Relaxed structures from a DFT study of the Σ21 (541)[-111] symmetric tilt grain boundary in fcc Cu

They can include metastable forms and reference structures, such as a clean host or a free molecule. Learned potentials proposed many of the starting structures, and made any amorphous part.

One form of the boundary (Cu86), relaxed in r2SCAN:
86
Lattice="6.1932 0 0 0 6.6894 0 0 0 24.2512" pbc="T T T"
Cu 4.112 3.83 0.032
Cu 2.021 5.23 0.355
Cu 0 0 0.61
Cu 4.172 1.46 0.865
Cu 2.081 2.86 1.188
Cu 6.158 4.287 1.434
Cu 4.091 5.724 1.705
Cu 2.07 0.485 1.954
Cu 0.056 1.922 2.332
Cu 4.126 3.348 2.556
Cu 2.003 4.735 2.823
Cu 6.143 6.215 3.067
Cu 4.16 1.005 3.273
Cu 2.116 2.396 3.772
Cu 6.161 3.785 3.981
Cu 4.051 5.223 4.153
Cu 2.001 0.005 4.328
Cu 0.118 1.513 5.037
Cu 4.15 2.932 5.195
Cu 1.984 4.304 5.371
Cu 4.055 0.548 5.546
Cu 6.091 5.758 5.47
Cu 2.195 2.152 6.673
Cu 6.152 3.471 6.673
Cu 4.032 4.954 6.673
Cu 1.926 6.445 6.673
Cu 4.055 0.548 7.799
Cu 6.091 5.758 7.876
Cu 1.984 4.304 7.975
Cu 4.15 2.932 8.151
Cu 0.118 1.513 8.309
Cu 2.001 0.005 9.018
Cu 4.051 5.223 9.193
Cu 6.161 3.785 9.364
Cu 2.116 2.396 9.573
Cu 4.16 1.005 10.073
Cu 6.143 6.215 10.279
Cu 2.003 4.735 10.522
Cu 4.126 3.348 10.789
Cu 0.056 1.922 11.014
Cu 2.07 0.485 11.392
Cu 4.091 5.724 11.64
Cu 6.158 4.287 11.912
Cu 2.081 2.86 12.158
Cu 4.172 1.46 12.48
Cu 0 0 12.736
Cu 2.021 5.23 12.991
Cu 4.112 3.83 13.314
Cu 0.036 2.403 13.559
Cu 2.102 0.966 13.831
Cu 4.123 6.204 14.08
Cu 6.137 4.767 14.457
Cu 2.067 3.341 14.682
Cu 4.191 1.954 14.949
Cu 0.05 0.474 15.192
Cu 2.034 5.685 15.398
Cu 4.077 4.293 15.898
Cu 0.032 2.904 16.107
Cu 2.143 1.466 16.279
Cu 4.193 6.684 16.453
Cu 6.075 5.176 17.162
Cu 2.043 3.758 17.32
Cu 4.21 2.385 17.497
Cu 0.102 0.932 17.595
Cu 2.139 6.141 17.672
Cu 4.268 0.245 18.798
Cu 2.161 1.736 18.798
Cu 0.041 3.218 18.798
Cu 3.998 4.538 18.798
Cu 2.139 6.141 19.925
Cu 0.102 0.932 20.002
Cu 4.21 2.385 20.1
Cu 2.043 3.758 20.277
Cu 6.075 5.176 20.434
Cu 4.193 6.684 21.144
Cu 2.143 1.466 21.318
Cu 0.032 2.904 21.49
Cu 4.077 4.293 21.699
Cu 2.034 5.685 22.199
Cu 0.05 0.474 22.404
Cu 4.191 1.954 22.648
Cu 2.067 3.341 22.915
Cu 6.137 4.767 23.139
Cu 4.123 6.204 23.517
Cu 2.102 0.966 23.766
Cu 0.036 2.403 24.037

One form of the boundary (Cu86), relaxed in r2SCAN:
86
Lattice="6.1932 0 0 0 6.6894 0 0 0 24.2509" pbc="T T T"
Cu 5.177 6.205 0.034
Cu 3.061 0.942 0.28
Cu 0.995 2.379 0.552
Cu 5.167 3.83 0.8
Cu 3.153 5.267 1.178
Cu 1.03 0.003 1.403
Cu 5.099 1.39 1.67
Cu 3.047 2.87 1.913
Cu 1.063 4.349 2.119
Cu 5.213 5.741 2.619
Cu 3.065 0.44 2.828
Cu 0.954 1.878 2.999
Cu 5.098 3.35 3.174
Cu 3.215 4.858 3.884
Cu 1.054 6.276 4.041
Cu 5.081 0.959 4.217
Cu 2.995 2.413 4.316
Cu 0.959 3.893 4.393
Cu 3.056 0.126 5.519
Cu 0.936 1.609 5.519
Cu 5.023 3.1 5.519
Cu 5.292 5.496 5.519
Cu 0.959 3.893 6.646
Cu 2.995 2.413 6.722
Cu 5.081 0.959 6.821
Cu 1.054 6.276 6.997
Cu 3.215 4.858 7.155
Cu 5.098 3.35 7.864
Cu 0.954 1.878 8.039
Cu 3.065 0.44 8.21
Cu 5.213 5.741 8.42
Cu 1.063 4.349 8.919
Cu 3.047 2.87 9.125
Cu 5.099 1.39 9.369
Cu 1.03 0.003 9.635
Cu 3.153 5.267 9.86
Cu 5.167 3.83 10.238
Cu 0.995 2.379 10.487
Cu 3.061 0.942 10.758
Cu 5.177 6.205 11.004
Cu 1.075 4.805 11.327
Cu 3.097 3.345 11.582
Cu 5.118 1.885 11.837
Cu 1.016 0.485 12.16
Cu 3.132 5.748 12.406
Cu 5.198 4.31 12.677
Cu 1.027 2.859 12.926
Cu 3.04 1.423 13.304
Cu 5.163 6.686 13.528
Cu 1.094 5.299 13.795
Cu 3.146 3.819 14.039
Cu 5.13 2.34 14.244
Cu 0.98 0.949 14.744
Cu 3.128 6.249 14.953
Cu 5.239 4.811 15.125
Cu 1.096 3.34 15.3
Cu 2.978 1.832 16.009
Cu 5.139 0.413 16.166
Cu 1.113 5.73 16.343
Cu 3.198 4.277 16.441
Cu 5.234 2.797 16.518
Cu 0.901 1.194 17.645
Cu 1.17 3.59 17.645
Cu 5.257 5.081 17.645
Cu 3.137 6.563 17.645
Cu 5.234 2.797 18.771
Cu 3.198 4.277 18.848
Cu 1.113 5.73 18.946
Cu 5.139 0.413 19.123
Cu 2.978 1.832 19.28
Cu 1.096 3.34 19.99
Cu 5.239 4.811 20.164
Cu 3.128 6.249 20.336
Cu 0.98 0.949 20.545
Cu 5.13 2.34 21.045
Cu 3.146 3.819 21.25
Cu 1.094 5.299 21.494
Cu 5.163 6.686 21.761
Cu 3.04 1.423 21.986
Cu 1.027 2.859 22.363
Cu 5.198 4.31 22.612
Cu 3.132 5.748 22.883
Cu 1.016 0.485 23.129
Cu 5.118 1.885 23.452
Cu 3.097 3.345 23.707
Cu 1.075 4.805 23.963

One form of the boundary (Cu172), relaxed in r2SCAN:
172
Lattice="12.3864 0 0 0 6.6894 0 0 0 24.2667" pbc="T T T"
Cu 3.123 5.931 0.042
Cu 7.199 0.732 0.113
Cu 1 0.686 0.244
Cu 11.305 2.158 0.365
Cu 5.151 2.1 0.625
Cu 9.336 3.621 0.748
Cu 3.105 3.552 0.872
Cu 7.276 5.071 1.008
Cu 1.071 5.003 1.124
Cu 11.367 6.478 1.281
Cu 5.167 6.429 1.376
Cu 9.262 1.236 1.479
Cu 3.058 1.13 1.727
Cu 0.999 2.604 1.912
Cu 7.216 2.63 1.881
Cu 11.387 4.085 2.142
Cu 5.17 4.06 2.173
Cu 9.328 5.559 2.327
Cu 3.124 5.454 2.575
Cu 7.219 0.26 2.678
Cu 1.019 0.211 2.773
Cu 11.315 1.687 2.93
Cu 5.11 1.619 3.046
Cu 9.282 3.138 3.182
Cu 3.05 3.068 3.306
Cu 7.235 4.59 3.429
Cu 1.081 4.532 3.688
Cu 11.386 6.004 3.81
Cu 5.187 5.958 3.941
Cu 9.263 0.758 4.012
Cu 3.048 0.642 4.204
Cu 7.164 2.146 4.315
Cu 0.95 2.131 4.405
Cu 5.097 3.576 4.563
Cu 11.354 3.638 4.605
Cu 9.303 5.108 4.721
Cu 3.175 5.011 5.212
Cu 1.029 6.406 5.34
Cu 7.242 6.51 5.267
Cu 11.284 1.18 5.45
Cu 5.082 1.179 5.534
Cu 9.213 2.648 5.603
Cu 2.969 2.592 5.705
Cu 7.121 4.133 5.772
Cu 1.133 4.127 6.419
Cu 11.382 5.568 6.43
Cu 9.261 0.348 6.631
Cu 5.266 5.638 6.669
Cu 3.024 0.262 6.792
Cu 7.117 1.781 6.815
Cu 0.889 1.658 6.867
Cu 4.96 3.243 6.917
Cu 11.277 3.152 6.937
Cu 9.174 4.646 6.977
Cu 11.239 0.837 8.094
Cu 5.07 0.995 8.094
Cu 2.873 2.424 8.094
Cu 9.174 2.382 8.094
Cu 7.015 3.922 8.094
Cu 3.212 4.821 8.094
Cu 0.95 6.067 8.094
Cu 7.338 6.312 8.094
Cu 9.174 4.646 9.21
Cu 0.889 1.658 9.321
Cu 4.96 3.243 9.27
Cu 11.277 3.152 9.251
Cu 3.024 0.262 9.396
Cu 7.117 1.781 9.372
Cu 5.266 5.638 9.518
Cu 9.261 0.348 9.557
Cu 1.133 4.127 9.769
Cu 11.382 5.568 9.758
Cu 7.121 4.133 10.416
Cu 2.969 2.592 10.483
Cu 9.213 2.648 10.585
Cu 5.082 1.179 10.654
Cu 11.284 1.18 10.737
Cu 1.029 6.406 10.847
Cu 7.242 6.51 10.92
Cu 3.175 5.011 10.975
Cu 9.303 5.108 11.466
Cu 5.097 3.576 11.625
Cu 11.354 3.638 11.582
Cu 0.95 2.131 11.783
Cu 7.164 2.146 11.872
Cu 3.048 0.642 11.983
Cu 9.263 0.758 12.175
Cu 5.187 5.958 12.246
Cu 11.386 6.004 12.378
Cu 1.081 4.532 12.499
Cu 7.235 4.59 12.759
Cu 3.05 3.068 12.881
Cu 9.282 3.138 13.005
Cu 5.11 1.619 13.141
Cu 11.315 1.687 13.257
Cu 1.019 0.211 13.414
Cu 7.219 0.26 13.51
Cu 3.124 5.454 13.612
Cu 9.328 5.559 13.86
Cu 5.17 4.06 14.014
Cu 11.387 4.085 14.045
Cu 0.999 2.604 14.276
Cu 7.216 2.63 14.306
Cu 3.058 1.13 14.46
Cu 9.262 1.236 14.708
Cu 5.167 6.429 14.811
Cu 11.367 6.478 14.906
Cu 1.071 5.003 15.064
Cu 7.276 5.071 15.18
Cu 3.105 3.552 15.315
Cu 9.336 3.621 15.44
Cu 5.151 2.1 15.562
Cu 11.305 2.158 15.822
Cu 1 0.686 15.943
Cu 7.199 0.732 16.075
Cu 3.123 5.931 16.145
Cu 9.339 6.047 16.338
Cu 5.223 4.544 16.449
Cu 11.437 4.559 16.538
Cu 1.032 3.051 16.739
Cu 7.29 3.114 16.696
Cu 3.083 1.581 16.855
Cu 9.211 1.679 17.345
Cu 5.144 0.179 17.4
Cu 11.357 0.284 17.473
Cu 1.103 5.509 17.583
Cu 3.173 4.041 17.736
Cu 7.304 5.511 17.667
Cu 9.417 4.097 17.838
Cu 5.266 2.557 17.905
Cu 1.004 1.122 18.563
Cu 11.253 2.562 18.552
Cu 7.12 1.052 18.803
Cu 3.125 6.341 18.764
Cu 5.27 4.908 18.949
Cu 9.363 6.428 18.925
Cu 11.497 5.032 19
Cu 3.212 2.044 19.11
Cu 7.426 3.447 19.051
Cu 1.109 3.537 19.07
Cu 5.049 0.377 20.227
Cu 11.436 0.622 20.227
Cu 9.174 1.868 20.227
Cu 5.372 2.767 20.227
Cu 3.212 4.307 20.227
Cu 9.513 4.265 20.227
Cu 7.317 5.694 20.227
Cu 1.148 5.852 20.227
Cu 3.212 2.044 21.344
Cu 7.426 3.447 21.403
Cu 1.109 3.537 21.384
Cu 5.27 4.908 21.505
Cu 11.497 5.032 21.454
Cu 9.363 6.428 21.529
Cu 7.12 1.052 21.651
Cu 3.125 6.341 21.69
Cu 1.004 1.122 21.891
Cu 11.253 2.562 21.902
Cu 5.266 2.557 22.549
Cu 9.417 4.097 22.616
Cu 3.173 4.041 22.718
Cu 7.304 5.511 22.787
Cu 1.103 5.509 22.871
Cu 11.357 0.284 22.981
Cu 5.144 0.179 23.054
Cu 9.211 1.679 23.109
Cu 3.083 1.581 23.599
Cu 1.032 3.051 23.715
Cu 7.29 3.114 23.758
Cu 11.437 4.559 23.916
Cu 5.223 4.544 24.005
Cu 9.339 6.047 24.116

One form of the boundary (Cu86), relaxed in r2SCAN:
86
Lattice="6.1932 0 0 0 6.6894 0 0 0 24.2111" pbc="T T T"
Cu 4.726 0.347 0.173
Cu 2.717 1.792 0.568
Cu 0.638 3.207 0.852
Cu 4.743 4.594 1.094
Cu 2.622 6.084 1.24
Cu 0.565 0.853 1.581
Cu 4.771 2.297 2.186
Cu 2.734 3.702 2.242
Cu 0.606 5.146 2.414
Cu 4.645 6.545 2.516
Cu 2.544 1.314 3.006
Cu 0.709 2.84 3.393
Cu 2.7 5.668 3.658
Cu 4.898 4.406 3.838
Cu 0.246 0.366 3.97
Cu 4.12 0.705 4.714
Cu 3.048 3.112 4.768
Cu 0.961 4.816 4.945
Cu 5.659 2.343 5.388
Cu 1.737 0.745 5.682
Cu 3.29 5.518 5.966
Cu 5.362 4.47 6.409
Cu 1.434 3.073 6.623
Cu 5.598 0.222 6.822
Cu 3.592 1.696 6.866
Cu 1.328 5.438 7.393
Cu 3.429 3.951 7.786
Cu 5.587 2.552 7.968
Cu 1.457 1.123 8.178
Cu 3.516 6.368 8.382
Cu 5.527 4.953 8.794
Cu 1.403 3.506 9.106
Cu 3.504 2.049 9.344
Cu 5.585 0.628 9.52
Cu 1.446 5.894 9.841
Cu 3.476 4.454 10.198
Cu 5.55 3.017 10.446
Cu 1.449 1.588 10.692
Cu 3.531 0.138 10.913
Cu 5.562 5.4 11.244
Cu 1.412 3.972 11.591
Cu 3.504 2.537 11.819
Cu 5.607 1.1 12.036
Cu 1.467 6.342 12.279
Cu 3.476 4.898 12.674
Cu 5.555 3.483 12.958
Cu 1.451 2.096 13.2
Cu 3.571 0.606 13.346
Cu 5.628 5.837 13.686
Cu 3.459 2.987 14.348
Cu 1.422 4.392 14.292
Cu 5.587 1.543 14.519
Cu 1.548 0.145 14.622
Cu 3.649 5.376 15.111
Cu 5.484 3.849 15.499
Cu 3.494 1.021 15.764
Cu 1.296 2.284 15.944
Cu 5.947 6.324 16.075
Cu 2.073 5.984 16.819
Cu 3.145 3.577 16.873
Cu 5.232 1.873 17.051
Cu 0.534 4.347 17.493
Cu 4.456 5.944 17.788
Cu 2.903 1.171 18.072
Cu 0.831 2.219 18.515
Cu 4.759 3.617 18.728
Cu 0.595 6.467 18.928
Cu 2.601 4.993 18.972
Cu 4.865 1.252 19.498
Cu 2.764 2.739 19.891
Cu 0.606 4.138 20.074
Cu 4.736 5.567 20.284
Cu 2.677 0.322 20.488
Cu 0.667 1.736 20.899
Cu 4.791 3.184 21.212
Cu 2.689 4.641 21.45
Cu 0.609 6.062 21.626
Cu 4.748 0.796 21.947
Cu 2.717 2.235 22.304
Cu 0.643 3.672 22.551
Cu 4.744 5.102 22.798
Cu 2.662 6.551 23.019
Cu 0.632 1.289 23.349
Cu 4.781 2.717 23.697
Cu 2.689 4.152 23.925
Cu 0.586 5.589 24.142

One form of the boundary (Cu172), relaxed in r2SCAN:
172
Lattice="6.1932 0 0 0 13.3789 0 0 0 24.2558" pbc="T T T"
Cu 1.024 8.347 0.059
Cu 5.223 3.163 0.287
Cu 5.116 9.76 0.32
Cu 3.108 4.577 0.535
Cu 3.026 11.167 0.673
Cu 1.024 5.979 0.878
Cu 1.004 12.632 0.88
Cu 5.189 0.747 1.129
Cu 5.17 7.4 1.131
Cu 3.167 2.211 1.337
Cu 3.085 8.802 1.474
Cu 1.078 3.619 1.69
Cu 0.971 10.216 1.722
Cu 5.169 5.032 1.95
Cu 5.09 11.655 2.012
Cu 3.067 13.119 2.212
Cu 3.102 6.46 2.252
Cu 1.068 1.224 2.414
Cu 1.065 7.876 2.621
Cu 5.245 2.66 2.809
Cu 5.143 9.283 2.86
Cu 3.121 4.095 3.048
Cu 3.021 10.659 3.136
Cu 0.957 12.109 3.32
Cu 1.017 5.513 3.385
Cu 5.13 0.252 3.536
Cu 5.19 6.953 3.609
Cu 3.153 1.74 3.71
Cu 3.14 8.347 4.08
Cu 1.104 3.12 4.232
Cu 0.996 9.724 4.307
Cu 5.156 4.512 4.455
Cu 5.078 11.142 4.492
Cu 3.033 12.593 4.614
Cu 3.058 5.977 4.682
Cu 1.009 0.724 4.753
Cu 1.154 7.47 5.361
Cu 5.302 2.219 5.464
Cu 5.187 8.863 5.54
Cu 3.131 3.633 5.634
Cu 3.025 10.218 5.74
Cu 0.974 5.024 5.835
Cu 0.957 11.674 5.809
Cu 5.11 6.479 5.927
Cu 5.104 13.159 5.887
Cu 3.07 1.249 5.952
Cu 0.953 0.439 7.069
Cu 1.164 2.83 7.069
Cu 5.137 4.179 7.069
Cu 3.002 5.666 7.069
Cu 3.252 8.076 7.069
Cu 1.001 9.394 7.069
Cu 5.092 10.867 7.069
Cu 3.035 12.348 7.069
Cu 3.07 1.249 8.185
Cu 5.11 6.479 8.21
Cu 0.974 5.024 8.302
Cu 0.957 11.674 8.328
Cu 5.104 13.159 8.25
Cu 3.025 10.218 8.397
Cu 3.131 3.633 8.504
Cu 5.187 8.863 8.597
Cu 5.302 2.219 8.673
Cu 1.154 7.47 8.776
Cu 1.009 0.724 9.384
Cu 3.058 5.977 9.455
Cu 3.033 12.593 9.523
Cu 5.078 11.142 9.645
Cu 5.156 4.512 9.682
Cu 0.996 9.724 9.831
Cu 1.104 3.12 9.906
Cu 3.14 8.347 10.057
Cu 3.153 1.74 10.427
Cu 5.19 6.953 10.528
Cu 5.13 0.252 10.601
Cu 1.017 5.513 10.752
Cu 0.957 12.109 10.817
Cu 3.021 10.659 11.001
Cu 3.121 4.095 11.089
Cu 5.245 2.66 11.329
Cu 5.143 9.283 11.277
Cu 1.065 7.876 11.516
Cu 1.068 1.224 11.723
Cu 3.102 6.46 11.886
Cu 3.067 13.119 11.925
Cu 5.09 11.655 12.125
Cu 5.169 5.032 12.187
Cu 1.078 3.619 12.448
Cu 0.971 10.216 12.415
Cu 3.085 8.802 12.663
Cu 3.167 2.211 12.8
Cu 5.189 0.747 13.008
Cu 5.17 7.4 13.006
Cu 1.024 5.979 13.259
Cu 1.004 12.632 13.257
Cu 3.026 11.167 13.465
Cu 3.108 4.577 13.602
Cu 5.223 3.163 13.85
Cu 5.116 9.76 13.818
Cu 1.104 1.724 14.14
Cu 1.024 8.347 14.078
Cu 3.126 0.259 14.34
Cu 3.091 6.919 14.379
Cu 5.125 12.155 14.542
Cu 5.128 5.502 14.749
Cu 0.949 10.719 14.937
Cu 1.051 4.096 14.988
Cu 3.073 9.284 15.176
Cu 3.173 2.72 15.264
Cu 5.236 1.27 15.448
Cu 5.177 7.866 15.513
Cu 1.003 6.426 15.737
Cu 1.063 13.127 15.664
Cu 3.041 11.639 15.838
Cu 3.053 5.032 16.208
Cu 5.197 3.655 16.435
Cu 5.089 10.258 16.359
Cu 1.115 2.236 16.62
Cu 1.037 8.867 16.583
Cu 3.161 0.786 16.742
Cu 3.136 7.402 16.81
Cu 5.184 12.655 16.881
Cu 5.039 5.909 17.489
Cu 0.891 11.16 17.592
Cu 1.006 4.516 17.668
Cu 3.063 9.745 17.762
Cu 5.236 1.705 17.937
Cu 3.168 3.161 17.868
Cu 1.089 0.22 18.015
Cu 5.22 8.355 17.963
Cu 1.083 6.9 18.055
Cu 3.124 12.13 18.08
Cu 3.158 1.031 19.197
Cu 1.102 2.512 19.197
Cu 5.192 3.985 19.197
Cu 2.942 5.303 19.197
Cu 3.191 7.713 19.197
Cu 1.056 9.2 19.197
Cu 5.03 10.548 19.197
Cu 5.24 12.94 19.197
Cu 1.083 6.9 20.338
Cu 3.124 12.13 20.313
Cu 1.089 0.22 20.378
Cu 5.22 8.355 20.43
Cu 5.236 1.705 20.456
Cu 3.168 3.161 20.525
Cu 3.063 9.745 20.632
Cu 1.006 4.516 20.725
Cu 0.891 11.16 20.801
Cu 5.039 5.909 20.904
Cu 5.184 12.655 21.512
Cu 3.136 7.402 21.583
Cu 3.161 0.786 21.651
Cu 1.115 2.236 21.773
Cu 1.037 8.867 21.81
Cu 5.197 3.655 21.958
Cu 5.089 10.258 22.034
Cu 3.053 5.032 22.185
Cu 3.041 11.639 22.555
Cu 1.003 6.426 22.656
Cu 1.063 13.127 22.729
Cu 5.236 1.27 22.945
Cu 5.177 7.866 22.88
Cu 3.173 2.72 23.129
Cu 3.073 9.284 23.217
Cu 1.051 4.096 23.405
Cu 0.949 10.719 23.456
Cu 5.128 5.502 23.644
Cu 5.125 12.155 23.851
Cu 3.091 6.919 24.014
Cu 3.126 0.259 24.053
Cu 1.104 1.724 24.253

The cleaved cell (Cu86), relaxed in r2SCAN:
86
Lattice="6.1932 0 0 0 6.6894 0 0 0 37.2512" pbc="T T F"
Cu 2.085 6.235 6.93
Cu 4.124 4.825 7.16
Cu 6.179 3.409 7.417
Cu 2.048 1.935 7.646
Cu 4.124 0.521 7.878
Cu 6.179 5.778 8.132
Cu 2.044 4.301 8.397
Cu 4.113 2.88 8.667
Cu 6.173 1.453 8.923
Cu 2.04 0.039 9.273
Cu 4.116 5.29 9.545
Cu 6.176 3.852 9.825
Cu 2.056 2.43 10.086
Cu 4.134 1 10.352
Cu 6.186 6.249 10.635
Cu 2.046 4.809 10.898
Cu 4.117 3.381 11.187
Cu 0.003 1.944 11.457
Cu 2.069 0.517 11.73
Cu 4.119 5.771 12.002
Cu 6.169 4.332 12.309
Cu 2.061 2.905 12.568
Cu 4.145 1.484 12.838
Cu 0.003 0.036 13.122
Cu 2.034 5.281 13.365
Cu 4.107 3.868 13.696
Cu 0.013 2.438 13.961
Cu 2.088 1.004 14.199
Cu 4.121 6.244 14.452
Cu 6.131 4.805 14.845
Cu 2.053 3.383 15.07
Cu 4.172 1.988 15.32
Cu 0.041 0.509 15.574
Cu 2.03 5.724 15.769
Cu 4.063 4.327 16.281
Cu 0.016 2.942 16.496
Cu 2.128 1.504 16.654
Cu 4.18 0.032 16.824
Cu 6.05 5.204 17.571
Cu 2.028 3.788 17.719
Cu 4.193 2.413 17.876
Cu 0.085 0.964 17.969
Cu 2.122 6.175 18.041
Cu 4.251 0.257 19.169
Cu 2.148 1.749 19.18
Cu 0.028 3.231 19.189
Cu 3.987 4.55 19.203
Cu 2.128 6.137 20.297
Cu 0.091 0.93 20.372
Cu 4.197 2.383 20.483
Cu 2.033 3.756 20.667
Cu 6.074 5.177 20.829
Cu 4.182 6.679 21.515
Cu 2.131 1.458 21.7
Cu 0.019 2.895 21.866
Cu 4.074 4.289 22.081
Cu 2.035 5.687 22.578
Cu 0.043 0.467 22.771
Cu 4.175 1.945 23.03
Cu 2.06 3.341 23.287
Cu 6.14 4.764 23.512
Cu 4.125 6.204 23.894
Cu 2.093 0.962 24.151
Cu 0.02 2.395 24.39
Cu 4.115 3.825 24.656
Cu 2.039 5.235 24.987
Cu 0.007 6.682 25.227
Cu 4.15 1.44 25.518
Cu 2.069 2.858 25.799
Cu 6.175 4.288 26.047
Cu 4.118 5.726 26.351
Cu 2.068 0.476 26.623
Cu 0.011 1.912 26.89
Cu 4.124 3.348 27.156
Cu 2.049 4.763 27.44
Cu 6.187 6.202 27.69
Cu 4.113 0.955 27.976
Cu 2.049 2.366 28.328
Cu 6.18 3.792 28.577
Cu 4.111 5.217 28.853
Cu 2.057 0.003 29.119
Cu 6.192 1.435 29.365
Cu 4.12 2.851 29.6
Cu 2.054 4.32 29.84
Cu 6.189 5.741 30.078
Cu 4.156 0.465 30.321
